Relaxed structures from a DFT study of these cases:
- an O vacancy with added SH near the interface of amorphous Al2O3 on amorphous InGaZnO4
- an O vacancy near the interface of amorphous Al2O3 on amorphous InGaZnO4

They can include metastable forms and reference structures, such as a clean host or a free molecule. Learned potentials proposed many of the starting structures, and made any amorphous part.

A periodic cell (Al52Ga20HIn20O157SZn20, charge +2, net moment 1 μB), relaxed in r2SCAN:
271
Lattice="11 0 0 0 11 0 0 0 25.6374" pbc="T T T"
O 7.57 9.483 0.238
Ga 8.287 3.752 0.338
O 0.269 9.917 0.256
In 2.572 3.948 0.517
O 5.684 7.183 0.649
Zn 6.965 0.26 0.705
Zn 3.549 0.536 0.69
Ga 5.69 5.302 1.081
O 8.971 5.323 1.114
In 3.568 7.509 1.09
In 9.406 9.091 1.065
O 5.857 3.233 1.181
In 10.951 6.143 1.2
O 1.388 7.724 1.158
O 3.837 5.381 1.348
O 9.085 2.649 1.611
O 3.338 9.814 1.607
O 3.097 2.198 1.652
Zn 10.986 2.891 1.656
O 0.419 0.969 1.761
Zn 1.462 9.655 1.85
O 0.934 4.461 2.2
O 5.819 0.281 2.369
O 8.776 10.626 2.446
O 9.636 7.553 2.544
Ga 5.775 2.118 2.57
O 6.394 5.564 2.861
Zn 8.45 5.822 2.964
Ga 10.351 0.31 3.085
O 4.301 7.706 3.092
Ga 2.841 2.024 3.444
Zn 8.838 2.887 3.501
O 0.385 9.738 3.5
In 4.273 9.887 3.487
O 1.027 6.706 3.711
O 7.144 2.106 3.814
O 4.587 2.701 3.89
Zn 4.963 4.712 3.942
Ga 1.329 4.868 3.987
Ga 10.729 7.991 3.974
In 7.361 10.926 4.113
O 2.925 0.373 4.195
Zn 2.851 7.122 4.232
O 9.376 4.54 4.264
In 6.042 7.327 4.268
O 1.647 3.007 4.387
O 10.106 1.478 4.491
O 6.008 9.397 4.504
O 3.196 5.205 4.577
O 7.946 6.889 4.952
Zn 1.589 10.205 5.018
O 2.926 8.83 5.106
O 8.783 10.047 5.413
Ga 5.737 2.449 5.474
O 6.167 4.263 5.505
Zn 0.119 2.954 5.653
O 10.671 8.132 5.781
O 6.65 0.948 5.944
O 0.846 4.897 5.918
In 8.268 4.988 5.939
O 5.106 6.825 6.122
In 9.782 0.518 6.438
In 2.801 4.039 6.376
In 8.662 8.229 6.524
O 4.178 2.335 6.586
Zn 0.27 6.527 6.717
O 0.853 10.751 6.734
In 3.91 8.304 6.853
Zn 2.761 0.95 7.037
O 9.753 2.602 7.063
O 1.506 2.517 7.179
Zn 5.643 5.343 7.323
O 4.158 10.405 7.267
O 9.373 6.299 7.368
O 1.772 7.638 7.616
In 6.344 10.846 7.619
O 7.019 8.841 7.686
O 7.428 4.365 7.758
Ga 0.913 9.289 7.892
O 4.007 4.507 8.033
O 8.45 0.382 8.09
In 8.077 2.509 8.499
Ga 4.412 2.723 8.561
O 10.212 9.088 8.61
O 6.063 1.857 8.691
In 0.193 3.036 8.746
Zn 8.456 5.52 8.997
O 4.171 8.293 8.975
O 3.339 1.194 9.096
Ga 3.854 10.226 9.149
O 6.09 6.087 9.242
O 1.991 9.822 9.351
Zn 2.43 7.302 9.469
In 6.269 8.158 9.488
O 10.904 1.211 9.725
O 9.372 3.793 9.706
O 5.66 10.319 9.796
In 9.398 10.838 9.895
O 1.626 3.926 9.97
O 8.427 7.223 10.039
Zn 1.659 0.589 10.067
Ga 10.144 7.928 10.083
O 0.614 6.884 10.343
O 4.523 3.433 10.443
O 8.059 1.351 10.545
Ga 5.016 5.229 10.46
Zn 6.108 1.17 10.562
O 3.55 6.371 10.794
Ga 2.827 3.075 11.174
O 9.911 9.358 11.284
In 0.928 5.209 11.534
O 2.197 1.427 11.706
In 9.21 2.648 11.673
Zn 7.671 6.823 11.765
O 6.066 5.595 12.005
Ga 4.182 7.633 11.97
O 5.902 8.354 12.013
O 3.352 9.344 11.967
O 5.16 1.196 12.221
O 10.967 3.438 12.274
O 8.579 5.151 12.391
Zn 4.97 10.331 12.511
O 2.553 4.273 12.555
O 10.069 0.845 12.8
O 7.402 2.898 12.906
H 9.358 5.403 12.915
Ga 0.895 1.236 12.974
Ga 9.842 9.116 13.112
O 8.329 7.977 13.225
Al 6.998 4.694 13.279
O 0.534 8.223 13.405
Ga 2.157 9.163 13.355
O 3.5 7.072 13.537
Ga 5.725 2.232 13.582
Zn 3.864 5.101 13.599
O 0.135 5.574 13.557
Ga 6.671 8.435 13.866
O 5.422 4.006 13.978
O 1.475 10.764 13.965
Al 0.121 3.871 14.055
O 6.235 10.205 14.073
O 0.941 2.361 14.398
Al 0.485 6.904 14.617
S 8.923 3.235 14.663
O 7.322 5.69 14.821
O 9.569 9.857 14.752
In 9.552 0.882 14.964
O 3.061 9.154 15.033
O 5.368 1.538 15.292
O 5.665 7.633 15.27
Al 3.632 7.476 15.37
O 4.07 5.703 15.606
O 1.898 6.688 15.582
O 10.14 7.17 15.69
Al 1.982 10.413 15.708
Al 6.183 10.981 15.662
Al 5.798 5.646 15.843
O 3.014 3.416 15.86
O 0.538 4.215 15.975
Al 8.506 6.471 16.013
Al 1.396 2.492 16.141
O 7.818 0.344 16.233
Al 2.397 5.058 16.163
O 2.281 0.995 16.338
O 8.128 8.251 16.335
Al 9.849 8.887 16.252
Al 4.576 2.77 16.403
O 0.514 9.625 16.41
O 10.595 1.84 16.657
O 5.793 4.047 16.742
O 5.497 9.787 16.776
Al 9.777 3.489 16.898
Al 6.472 8.233 16.926
O 8.851 5.058 17.066
O 6.685 6.368 17.313
O 3.891 7.687 17.326
O 8.097 2.74 17.488
Al 7.272 4.255 17.663
O 2.744 10.149 17.68
Al 7.886 1.067 17.855
O 4.326 1.924 17.917
O 2.419 5.239 17.905
Al 4.212 9.319 17.896
O 1.554 2.604 18.105
Al 1.022 9.573 18.115
Al 2.657 1.058 18.177
Al 2.73 6.881 18.423
O 10.145 9.056 18.475
O 10.319 3.502 18.624
O 1.354 7.935 18.612
O 6.461 0.459 18.677
Al 10.894 1.747 18.705
O 6.686 8.471 18.703
O 9.338 0.739 18.794
Al 1.134 4.295 18.768
O 0.896 0.189 18.859
O 0.062 5.725 18.911
Al 7.178 6.766 19.142
O 7.478 4.758 19.346
Al 9.422 5.046 19.337
O 8.918 6.832 19.334
Al 10.68 7.412 19.297
Al 5.13 1.492 19.492
O 4.537 9.326 19.672
Al 9.472 10.227 19.676
Al 6.365 9.927 19.842
O 3.367 0.873 19.888
O 3.447 6.715 20.011
O 5.927 6.365 20.344
O 1.862 4.245 20.425
O 0.457 1.899 20.483
O 6.001 2.792 20.459
O 7.991 10.105 20.529
Al 0.966 0.177 20.757
Al 6.134 4.611 20.829
Al 4.837 7.739 20.798
O 5.574 0.338 20.912
O 2.066 9.753 20.864
O 9.763 4.707 21.025
O 0.101 7.455 21.023
Al 3.758 10.46 20.986
Al 2.943 5.468 21.148
O 10.453 10.313 21.09
Al 1.286 2.976 21.545
O 6.197 8.752 21.48
O 4.374 4.545 21.666
Al 6.601 1.645 21.846
Al 1.655 8.174 21.811
Al 0.058 5.778 21.895
O 3.602 8.261 22.035
O 1.82 6.293 22.224
Al 7.583 9.591 22.177
O 8.26 2.337 22.28
O 7.175 4.856 22.324
O 2.69 2.432 22.529
Al 8.849 4.186 22.459
O 0.985 0.46 22.558
O 0.45 3.982 22.69
O 3.863 10.927 22.785
Al 4.138 3.345 22.949
Al 10.593 10.227 22.903
O 6.989 0.089 23.029
O 9.059 9.068 23.021
O 5.607 2.379 23.146
O 9.78 5.933 23.155
Al 2.459 0.833 23.338
O 0.76 8.855 23.299
O 5.01 6.443 23.571
Al 6.562 5.768 23.729
Al 4.138 7.917 23.662
Al 9.268 7.458 23.81
Al 5.349 10.835 23.771
Al 8.701 1.713 23.901
O 9.993 0.523 24.207
O 9.307 3.535 24.235
O 7.563 7.174 24.209
O 5.357 9.126 24.265
Al 0.09 3.943 24.379
O 4.061 3.476 24.709
O 2.821 8.05 24.787
O 2.139 0.523 24.993
Al 5.712 2.64 25.042
Al 1.039 8.394 25.04
O 6.691 4.614 25.106
O 7.497 1.949 25.201
O 0.995 5.158 25.248
Al 6.552 8.233 25.224
O 5.197 0.812 25.257
O 10.265 7.665 25.262
O 0.585 2.575 25.366
Al 0.437 0.745 25.527

A periodic cell (Al52Ga20HIn20O157SZn20, charge +3), relaxed in r2SCAN:
271
Lattice="11 0 0 0 11 0 0 0 25.6374" pbc="T T T"
O 7.562 9.487 0.24
Ga 8.281 3.752 0.335
O 0.263 9.921 0.255
In 2.572 3.954 0.52
O 5.666 7.182 0.63
Zn 6.973 0.266 0.719
Zn 3.548 0.537 0.692
Ga 5.688 5.307 1.073
O 8.967 5.324 1.106
In 3.561 7.513 1.095
In 9.399 9.097 1.059
O 5.864 3.245 1.178
In 10.945 6.149 1.199
O 1.385 7.728 1.164
O 3.837 5.381 1.367
O 9.086 2.65 1.609
O 3.323 9.829 1.625
O 3.107 2.202 1.659
Zn 10.985 2.901 1.655
O 0.422 0.977 1.758
Zn 1.448 9.66 1.849
O 0.929 4.471 2.202
O 5.805 0.29 2.38
O 8.75 10.646 2.428
O 9.623 7.561 2.541
Ga 5.745 2.129 2.562
O 6.391 5.587 2.853
Zn 8.439 5.834 2.946
Ga 10.328 0.327 3.06
O 4.295 7.724 3.097
Ga 2.832 2.034 3.446
Zn 8.816 2.908 3.487
O 0.358 9.753 3.492
In 4.252 9.906 3.502
O 1.009 6.721 3.723
O 7.12 2.13 3.808
O 4.574 2.726 3.889
Zn 4.944 4.737 3.913
Ga 1.323 4.886 3.985
Ga 10.709 8.006 3.972
In 7.338 10.943 4.1
O 2.921 0.403 4.247
Zn 2.834 7.143 4.224
O 9.369 4.553 4.258
In 6.032 7.351 4.266
O 1.646 3.027 4.387
O 10.089 1.494 4.467
O 5.98 9.424 4.537
O 3.187 5.229 4.577
O 7.937 6.917 4.945
Zn 1.556 10.22 5.004
O 2.899 8.849 5.104
O 8.76 10.048 5.389
Ga 5.751 2.481 5.451
O 6.154 4.301 5.491
Zn 0.105 2.968 5.619
O 10.663 8.155 5.783
O 0.839 4.901 5.927
In 8.25 5.016 5.919
O 6.683 0.995 5.954
O 5.104 6.857 6.127
In 9.76 0.525 6.392
In 2.801 4.051 6.362
In 8.65 8.242 6.515
O 4.195 2.358 6.579
Zn 0.259 6.538 6.697
O 0.821 10.768 6.724
In 3.891 8.325 6.843
Zn 2.78 0.96 6.977
O 9.763 2.596 7.042
O 1.516 2.509 7.156
Zn 5.628 5.357 7.301
O 4.149 10.428 7.262
O 9.364 6.312 7.354
O 1.763 7.653 7.609
In 6.324 10.864 7.596
O 7.417 4.378 7.742
O 7.026 8.878 7.697
Ga 0.903 9.3 7.866
O 3.995 4.523 8.036
O 8.45 0.401 8.072
In 8.07 2.52 8.446
Ga 4.405 2.734 8.545
O 10.204 9.086 8.599
O 6.064 1.868 8.684
In 0.206 3.049 8.692
Zn 8.452 5.523 8.977
O 4.141 8.322 8.971
O 3.32 1.222 9.096
Ga 3.822 10.258 9.145
O 6.077 6.11 9.222
O 1.953 9.875 9.334
Zn 2.426 7.296 9.45
In 6.241 8.178 9.467
O 9.382 3.775 9.654
O 5.626 10.337 9.804
In 9.38 10.781 9.837
O 10.825 1.291 9.862
O 1.61 3.914 9.972
O 8.43 7.219 10.014
Zn 1.622 0.633 10.059
Ga 10.149 7.909 10.064
O 0.621 6.876 10.327
O 4.533 3.439 10.436
Ga 5.001 5.241 10.423
Zn 6.102 1.181 10.531
O 8.049 1.294 10.578
O 3.546 6.388 10.788
Ga 2.834 3.082 11.159
O 9.913 9.338 11.267
In 9.455 2.451 11.483
In 0.941 5.222 11.537
O 2.231 1.426 11.708
Zn 7.672 6.867 11.739
Ga 4.204 7.655 11.948
O 6.046 5.63 11.983
O 5.927 8.378 12.01
O 3.377 9.365 11.978
O 5.293 1.21 12.256
O 10.958 3.471 12.277
O 8.542 5.179 12.375
O 2.567 4.283 12.54
Zn 5.025 10.333 12.477
O 10.164 0.771 12.815
H 9.345 5.397 12.878
Ga 0.984 1.19 13.02
Ga 9.876 9.101 13.095
O 7.668 2.909 13.249
O 8.344 7.974 13.226
Al 6.992 4.772 13.257
O 0.572 8.211 13.405
Ga 2.201 9.146 13.381
Zn 3.908 5.123 13.532
O 3.546 7.088 13.528
O 0.113 5.565 13.557
Ga 5.746 2.202 13.661
O 5.458 3.975 13.864
Ga 6.697 8.45 13.876
Al 0.073 3.858 14.047
O 1.537 10.746 14.014
O 6.242 10.211 14.094
O 0.944 2.371 14.391
S 8.79 3.057 14.525
Al 0.506 6.884 14.612
O 7.334 5.67 14.821
O 9.588 9.79 14.755
In 9.609 0.79 14.995
O 3.091 9.135 15.062
O 5.366 1.53 15.349
O 5.699 7.63 15.281
Al 3.681 7.474 15.362
O 1.935 6.64 15.548
O 4.131 5.689 15.564
O 10.182 7.149 15.708
Al 6.192 10.96 15.696
Al 2.023 10.395 15.762
O 2.981 3.421 15.874
O 0.32 4.143 15.948
Al 5.839 5.67 15.877
Al 8.548 6.452 15.991
Al 1.348 2.488 16.148
Al 2.524 5.087 16.172
O 7.834 0.296 16.252
O 8.156 8.214 16.343
Al 9.876 8.855 16.278
O 2.267 1.005 16.358
Al 4.55 2.765 16.446
O 0.524 9.622 16.427
O 10.548 1.82 16.638
O 5.789 4.039 16.728
O 5.502 9.761 16.792
Al 9.786 3.488 16.939
Al 6.506 8.229 16.948
O 8.821 5.021 17.014
O 6.674 6.365 17.342
O 3.888 7.658 17.328
O 8.098 2.717 17.462
Al 7.271 4.226 17.666
O 2.748 10.135 17.67
Al 7.888 1.049 17.863
O 2.416 5.235 17.902
Al 4.212 9.292 17.904
O 4.296 1.941 17.955
O 1.516 2.611 18.1
Al 1.021 9.564 18.138
Al 2.635 1.057 18.2
Al 2.731 6.875 18.446
O 10.146 9.043 18.483
O 1.351 7.92 18.615
O 6.448 0.457 18.673
Al 10.878 1.739 18.745
O 10.292 3.484 18.659
O 6.713 8.47 18.717
O 9.336 0.727 18.81
Al 1.13 4.292 18.784
O 0.903 0.193 18.86
O 0.049 5.706 18.899
Al 7.182 6.755 19.155
O 7.489 4.734 19.345
O 8.919 6.812 19.346
Al 10.678 7.393 19.306
Al 9.415 5.029 19.381
Al 5.117 1.476 19.515
O 4.54 9.303 19.673
Al 9.465 10.212 19.69
O 3.356 0.846 19.903
Al 6.363 9.918 19.854
O 3.449 6.703 20.028
O 5.927 6.347 20.344
O 1.863 4.243 20.431
O 0.462 1.892 20.5
O 5.998 2.778 20.466
O 7.986 10.112 20.543
Al 0.972 0.168 20.768
Al 6.128 4.595 20.839
Al 4.846 7.722 20.818
O 2.052 9.732 20.849
O 5.571 0.321 20.918
O 0.104 7.432 21.027
Al 3.751 10.421 21.004
O 9.773 4.694 21.054
O 10.456 10.306 21.093
Al 2.945 5.46 21.168
O 6.205 8.737 21.482
Al 1.29 2.975 21.559
O 4.373 4.53 21.67
Al 1.65 8.168 21.817
Al 6.603 1.633 21.854
Al 0.066 5.771 21.926
O 3.605 8.29 22.032
O 1.831 6.298 22.241
Al 7.581 9.586 22.189
O 8.256 2.333 22.285
O 7.172 4.853 22.326
O 2.692 2.422 22.533
Al 8.839 4.18 22.476
O 0.991 0.445 22.563
O 0.475 3.993 22.704
O 3.862 10.922 22.793
Al 10.592 10.222 22.91
O 6.99 0.087 23.036
Al 4.138 3.333 22.956
O 9.06 9.066 23.027
O 5.603 2.366 23.151
O 9.781 5.928 23.174
Al 2.461 0.828 23.345
O 0.757 8.848 23.301
O 5.006 6.458 23.528
Al 6.554 5.777 23.722
Al 4.134 7.93 23.662
Al 9.264 7.457 23.818
Al 5.348 10.844 23.781
Al 8.7 1.709 23.904
O 9.995 0.525 24.208
O 9.31 3.53 24.235
O 7.556 7.179 24.208
O 5.355 9.134 24.266
Al 0.091 3.951 24.387
O 4.062 3.48 24.713
O 2.82 8.055 24.791
O 2.139 0.523 25
Al 5.713 2.643 25.044
Al 1.037 8.395 25.043
O 6.685 4.62 25.098
O 7.497 1.953 25.204
Al 6.547 8.239 25.223
O 5.199 0.816 25.27
O 0.997 5.166 25.254
O 10.262 7.667 25.267
O 0.59 2.582 25.369
Al 0.437 0.751 25.526

A periodic cell (Al52Ga20HIn20O157SZn20, charge +1), relaxed in r2SCAN:
271
Lattice="11 0 0 0 11 0 0 0 25.6374" pbc="T T T"
O 7.574 9.477 0.238
Ga 8.293 3.75 0.337
O 0.273 9.91 0.255
In 2.571 3.945 0.513
Zn 6.957 0.251 0.694
Zn 3.549 0.533 0.687
O 5.696 7.18 0.66
Ga 5.692 5.297 1.087
O 8.972 5.322 1.119
In 3.572 7.505 1.09
In 9.411 9.084 1.069
O 5.851 3.223 1.185
In 10.954 6.137 1.196
O 1.39 7.717 1.151
O 3.838 5.379 1.334
O 3.088 2.195 1.646
O 9.087 2.648 1.612
O 3.349 9.802 1.594
Zn 10.99 2.881 1.655
O 0.415 0.96 1.758
Zn 1.473 9.648 1.848
O 0.938 4.455 2.194
O 5.828 0.274 2.361
O 9.65 7.543 2.547
O 8.796 10.607 2.462
Ga 5.802 2.107 2.578
O 6.401 5.548 2.866
Zn 8.459 5.811 2.978
Ga 10.37 0.294 3.101
O 4.313 7.694 3.091
Ga 2.852 2.017 3.441
Zn 8.858 2.872 3.51
O 0.408 9.725 3.503
In 4.295 9.875 3.476
O 1.052 6.701 3.699
O 7.169 2.082 3.819
O 4.602 2.682 3.892
Zn 4.986 4.692 3.966
Ga 1.345 4.862 3.983
Ga 10.749 7.977 3.975
In 7.385 10.913 4.133
O 2.931 0.352 4.157
Zn 2.872 7.11 4.247
O 9.384 4.53 4.269
In 6.053 7.309 4.279
O 1.654 2.999 4.38
O 10.125 1.467 4.5
O 6.035 9.377 4.479
O 3.212 5.19 4.573
O 7.957 6.872 4.966
Zn 1.618 10.193 5.024
O 2.956 8.82 5.112
O 8.813 10.048 5.434
Ga 5.728 2.427 5.495
O 6.183 4.234 5.516
Zn 0.128 2.957 5.661
O 10.682 8.111 5.778
O 6.615 0.909 5.94
O 0.858 4.901 5.907
In 8.289 4.968 5.96
O 5.111 6.808 6.129
In 2.806 4.035 6.383
In 9.811 0.522 6.471
In 8.681 8.224 6.543
O 4.169 2.323 6.594
Zn 0.285 6.521 6.737
O 0.883 10.737 6.735
In 3.928 8.299 6.872
Zn 2.748 0.948 7.081
O 9.74 2.622 7.054
O 1.5 2.527 7.182
O 4.162 10.399 7.282
Zn 5.66 5.343 7.353
O 9.39 6.287 7.382
O 1.785 7.631 7.627
O 7.024 8.828 7.691
In 6.356 10.848 7.654
O 7.435 4.367 7.774
Ga 0.928 9.285 7.913
O 4.015 4.503 8.026
O 8.453 0.38 8.088
In 8.088 2.509 8.533
Ga 4.421 2.725 8.576
O 10.22 9.065 8.607
O 6.072 1.866 8.711
In 0.186 3.033 8.766
Zn 8.467 5.517 9.023
O 4.195 8.284 8.985
O 3.347 1.191 9.104
Ga 3.877 10.218 9.168
O 6.108 6.077 9.275
O 2.017 9.793 9.366
O 10.953 1.118 9.537
Zn 2.437 7.299 9.493
In 6.287 8.159 9.513
O 9.377 3.793 9.727
O 5.684 10.331 9.798
In 9.41 10.844 9.91
O 1.618 3.922 9.98
Zn 1.673 0.561 10.076
O 8.433 7.23 10.058
Ga 10.156 7.924 10.101
O 4.516 3.441 10.445
O 0.614 6.863 10.359
O 8.091 1.34 10.536
Ga 5.035 5.229 10.505
Zn 6.13 1.22 10.622
O 3.561 6.369 10.799
Ga 2.826 3.069 11.177
O 9.951 9.369 11.287
In 0.901 5.176 11.56
O 2.142 1.44 11.694
In 9.079 2.708 11.783
Zn 7.665 6.839 11.792
Ga 4.2 7.619 11.985
O 5.905 8.38 12.005
O 3.345 9.324 11.955
O 6.023 5.659 12.07
O 5.048 1.182 12.207
O 10.927 3.41 12.297
O 8.578 5.166 12.382
O 7.128 2.988 12.54
Zn 4.949 10.326 12.522
O 2.566 4.268 12.555
O 10.018 0.839 12.797
H 9.343 5.418 12.927
Ga 0.839 1.262 12.964
Ga 9.849 9.172 13.125
O 8.339 8.022 13.217
Al 7.005 4.664 13.275
Ga 2.146 9.151 13.339
O 0.516 8.227 13.42
Ga 5.698 2.275 13.507
O 3.474 7.078 13.54
Zn 3.866 5.106 13.608
O 0.136 5.565 13.575
Ga 6.68 8.447 13.87
O 1.453 10.766 13.924
Al 0.074 3.865 14.102
O 5.436 4.045 14.079
O 6.242 10.218 14.059
O 0.918 2.353 14.412
Al 0.473 6.906 14.631
S 8.916 3.296 14.709
O 7.336 5.723 14.817
O 9.569 9.899 14.771
In 9.523 0.94 14.978
O 3.051 9.169 15.021
O 5.375 1.555 15.241
O 5.65 7.653 15.252
Al 3.626 7.487 15.369
Al 6.176 0.002 15.64
O 4.062 5.72 15.618
O 1.891 6.703 15.595
O 10.127 7.176 15.706
Al 1.956 10.429 15.661
Al 5.797 5.601 15.799
O 3.029 3.413 15.851
O 0.592 4.226 15.989
Al 8.487 6.475 16.043
Al 1.408 2.494 16.144
O 7.8 0.36 16.238
Al 2.39 5.054 16.158
O 2.289 0.989 16.323
O 8.116 8.269 16.335
Al 9.841 8.901 16.253
Al 4.593 2.766 16.372
O 0.523 9.622 16.4
O 10.618 1.819 16.698
O 5.789 4.046 16.765
O 5.494 9.806 16.764
Al 9.753 3.469 16.855
Al 6.451 8.234 16.905
O 8.854 5.07 17.123
O 6.681 6.372 17.292
O 3.893 7.707 17.326
O 8.083 2.74 17.523
Al 7.264 4.256 17.675
O 2.752 10.167 17.706
Al 7.879 1.066 17.862
O 4.348 1.907 17.89
O 2.427 5.243 17.904
Al 4.219 9.336 17.893
O 1.582 2.6 18.107
Al 1.033 9.581 18.1
Al 2.672 1.06 18.16
Al 2.728 6.889 18.407
O 10.142 9.061 18.46
O 10.332 3.509 18.596
O 1.356 7.947 18.612
O 6.461 0.451 18.69
Al 10.896 1.746 18.669
Al 1.13 4.295 18.744
O 6.661 8.472 18.693
O 9.329 0.739 18.801
O 0.886 0.182 18.863
O 0.071 5.737 18.91
Al 7.168 6.77 19.128
Al 9.423 5.053 19.284
O 8.911 6.844 19.317
Al 10.677 7.421 19.283
O 7.456 4.773 19.354
Al 5.134 1.499 19.48
O 4.535 9.339 19.679
Al 9.475 10.227 19.668
Al 6.363 9.928 19.839
O 3.374 0.895 19.883
O 3.443 6.724 20.001
O 5.923 6.381 20.349
O 1.855 4.246 20.414
O 0.45 1.899 20.472
O 5.997 2.799 20.457
O 7.993 10.086 20.523
Al 0.957 0.181 20.748
Al 6.137 4.623 20.819
Al 4.827 7.75 20.788
O 5.575 0.348 20.917
O 2.073 9.767 20.875
O 9.749 4.72 20.992
O 0.094 7.471 21.013
Al 3.76 10.486 20.976
Al 2.936 5.471 21.129
O 10.449 10.311 21.09
Al 1.278 2.978 21.528
O 6.185 8.76 21.489
O 4.369 4.555 21.662
Al 6.597 1.654 21.84
Al 1.654 8.176 21.803
Al 0.044 5.784 21.86
O 3.595 8.238 22.039
O 1.804 6.287 22.206
Al 7.582 9.591 22.172
O 8.26 2.337 22.274
O 7.175 4.854 22.323
Al 8.857 4.189 22.437
O 2.682 2.439 22.527
O 0.976 0.465 22.556
O 0.419 3.97 22.671
O 3.86 10.93 22.783
Al 4.136 3.35 22.943
Al 10.592 10.226 22.899
O 6.992 0.09 23.029
O 9.056 9.066 23.021
O 5.606 2.386 23.144
O 9.777 5.934 23.135
Al 2.453 0.837 23.332
O 0.759 8.854 23.297
O 5.013 6.434 23.6
Al 6.567 5.759 23.732
Al 4.14 7.907 23.662
Al 9.27 7.455 23.803
Al 5.348 10.83 23.763
Al 8.697 1.712 23.896
O 9.988 0.52 24.208
O 9.301 3.536 24.233
O 7.567 7.166 24.211
O 5.357 9.122 24.266
Al 0.087 3.935 24.367
O 4.059 3.472 24.705
O 2.822 8.044 24.785
O 2.138 0.521 24.989
Al 5.71 2.638 25.041
Al 1.04 8.389 25.036
O 6.693 4.607 25.113
O 5.195 0.808 25.248
O 7.496 1.945 25.2
O 0.992 5.149 25.238
Al 6.554 8.226 25.224
O 10.265 7.658 25.257
O 0.579 2.569 25.36
Al 0.434 0.739 25.525
